Relaxed surfaces of AgIn3Sb2Te2 (P-4m2)

Miller indices refer to the conventional cell with roughly a = 4.7 Å, c = 13.0 Å. A slab's termination, or an adsorbate's site, needn't be the most stable one. Unless it was free, the lattice is the bulk crystal's, which may come from another functional.

A (100) slab (2 Ag, 6 In, 4 Sb and 4 Te atoms), relaxed in r2SCAN+rVV10 with the first 8 atoms held:
16
Lattice="4.5785 0 0 0 13.0058 0 0 0 21.2678" pbc="T T F"
Ag 0 0 9.489
Sb 2.289 4.862 9.489
In 0 6.503 9.489
Te 2.289 11.445 9.489
Te 0 1.561 11.779
In 2.289 3.231 11.779
Sb 0 8.143 11.779
In 2.289 9.775 11.779
Te 0 1.33 6.937
Sb 0 7.854 6.967
In 2.289 2.672 7.804
In 2.289 9.216 7.827
Ag 0 12.344 13.388
In 0 5.951 13.521
Te 2.289 11.129 14.153
Sb 2.289 4.553 14.304

A (100) slab (2 Ag, 6 In, 4 Sb and 4 Te atoms), relaxed in r2SCAN+rVV10 with the first 8 atoms held:
16
Lattice="4.5785 0 0 0 13.0058 0 0 0 21.2678" pbc="T T F"
Te 0 1.33 5.687
Sb 0 7.854 5.717
In 2.289 2.672 6.554
In 2.289 9.216 6.577
Ag 0 0 8.239
Sb 2.289 4.862 8.239
In 0 6.503 8.239
Te 2.289 11.445 8.239
Te 0 1.63 10.482
Sb 0 8.161 10.501
In 2.289 9.838 10.631
In 2.289 3.326 10.679
Ag 0 12.44 12.127
In 0 6.04 12.323
Te 2.289 11.238 12.956
Sb 2.289 4.66 13.174

A (100) slab (2 Ag, 6 In, 4 Sb and 4 Te atoms), relaxed in r2SCAN+rVV10 with the first 8 atoms held:
16
Lattice="4.5785 0 0 0 13.0058 0 0 0 21.2678" pbc="T T F"
Sb 2.289 4.553 5.714
Te 2.289 11.129 5.865
In 0 5.951 6.497
Ag 0 12.344 6.63
Te 0 1.561 8.239
In 2.289 3.231 8.239
Sb 0 8.143 8.239
In 2.289 9.775 8.239
Sb 2.289 4.897 10.534
Te 2.289 11.493 10.521
Ag 0 0.13 10.622
In 0 6.603 10.645
In 2.289 2.729 12.25
In 2.289 9.316 12.235
Sb 0 7.969 13.138
Te 0 1.396 13.155

A (100) slab with H added as an adsorbate (4 Ag, 1 H, 12 In, 8 Sb and 8 Te atoms), relaxed in r2SCAN+rVV10 with the first 16 atoms held:
33
Lattice="9.157 0 0 0 13.0058 0 0 0 21.2678" pbc="T T F"
Sb 2.289 4.553 5.714
Sb 6.868 4.553 5.714
Te 2.289 11.129 5.865
Te 6.868 11.129 5.865
In 0 5.951 6.497
In 4.579 5.951 6.497
Ag 0 12.344 6.63
Ag 4.579 12.344 6.63
Te 0 1.561 8.239
Te 4.579 1.561 8.239
In 2.289 3.231 8.239
In 6.868 3.231 8.239
Sb 0 8.143 8.239
Sb 4.579 8.143 8.239
In 2.289 9.775 8.239
In 6.868 9.775 8.239
Sb 6.868 4.891 10.538
Te 2.289 11.502 10.501
Te 6.868 11.487 10.501
Sb 2.289 4.778 10.582
In 0.063 6.531 10.613
In 4.516 6.531 10.613
Ag 4.583 0.157 10.651
Ag 9.153 0.157 10.651
In 2.289 9.293 12.196
In 6.868 9.268 12.181
In 6.868 2.751 12.322
In 2.289 3.28 12.967
Te 0.035 1.473 13.096
Te 4.544 1.473 13.096
Sb 0.005 7.933 13.092
Sb 4.574 7.933 13.092
H 2.289 4.23 14.415

A (100) slab with H added as an adsorbate (4 Ag, 1 H, 12 In, 8 Sb and 8 Te atoms), relaxed in r2SCAN+rVV10 with the first 16 atoms held:
33
Lattice="9.157 0 0 0 13.0058 0 0 0 21.2678" pbc="T T F"
Sb 2.289 4.553 5.714
Sb 6.868 4.553 5.714
Te 2.289 11.129 5.865
Te 6.868 11.129 5.865
In 0 5.951 6.497
In 4.579 5.951 6.497
Ag 0 12.344 6.63
Ag 4.579 12.344 6.63
Te 0 1.561 8.239
Te 4.579 1.561 8.239
In 2.289 3.231 8.239
In 6.868 3.231 8.239
Sb 0 8.143 8.239
Sb 4.579 8.143 8.239
In 2.289 9.775 8.239
In 6.868 9.775 8.239
Sb 2.289 4.921 10.515
Sb 6.868 4.938 10.507
Te 2.289 11.413 10.506
Te 6.868 11.437 10.548
Ag 0.026 0.035 10.586
Ag 4.552 0.035 10.586
In 0.015 6.661 10.692
In 4.564 6.661 10.692
In 2.289 2.748 12.219
In 6.868 2.775 12.217
In 6.868 9.255 12.343
In 2.289 9.761 12.822
Te 4.585 1.397 13.083
Te 9.15 1.397 13.083
Sb 0.066 7.971 13.165
Sb 4.513 7.971 13.165
H 2.289 10.993 14.058

A (100) slab (4 Ag, 12 In, 8 Sb and 8 Te atoms), relaxed in r2SCAN+rVV10 with the first 16 atoms held:
32
Lattice="9.157 0 0 0 13.0058 0 0 0 21.2678" pbc="T T F"
Sb 2.289 4.553 5.714
Sb 6.868 4.553 5.714
Te 2.289 11.129 5.865
Te 6.868 11.129 5.865
In 0 5.951 6.497
In 4.579 5.951 6.497
Ag 0 12.344 6.63
Ag 4.579 12.344 6.63
Te 0 1.561 8.239
Te 4.579 1.561 8.239
In 2.289 3.231 8.239
In 6.868 3.231 8.239
Sb 0 8.143 8.239
Sb 4.579 8.143 8.239
In 2.289 9.775 8.239
In 6.868 9.775 8.239
Sb 2.289 4.904 10.53
Sb 6.868 4.894 10.536
Te 2.289 11.493 10.518
Te 6.868 11.49 10.523
Ag 4.58 0.133 10.627
Ag 9.155 0.133 10.627
In 4.583 6.606 10.647
In 9.153 6.606 10.647
In 2.289 2.736 12.241
In 6.868 2.712 12.234
In 2.289 9.322 12.238
In 6.868 9.318 12.243
Sb 0.002 7.97 13.141
Sb 4.577 7.97 13.141
Te 0.006 1.401 13.155
Te 4.572 1.401 13.155
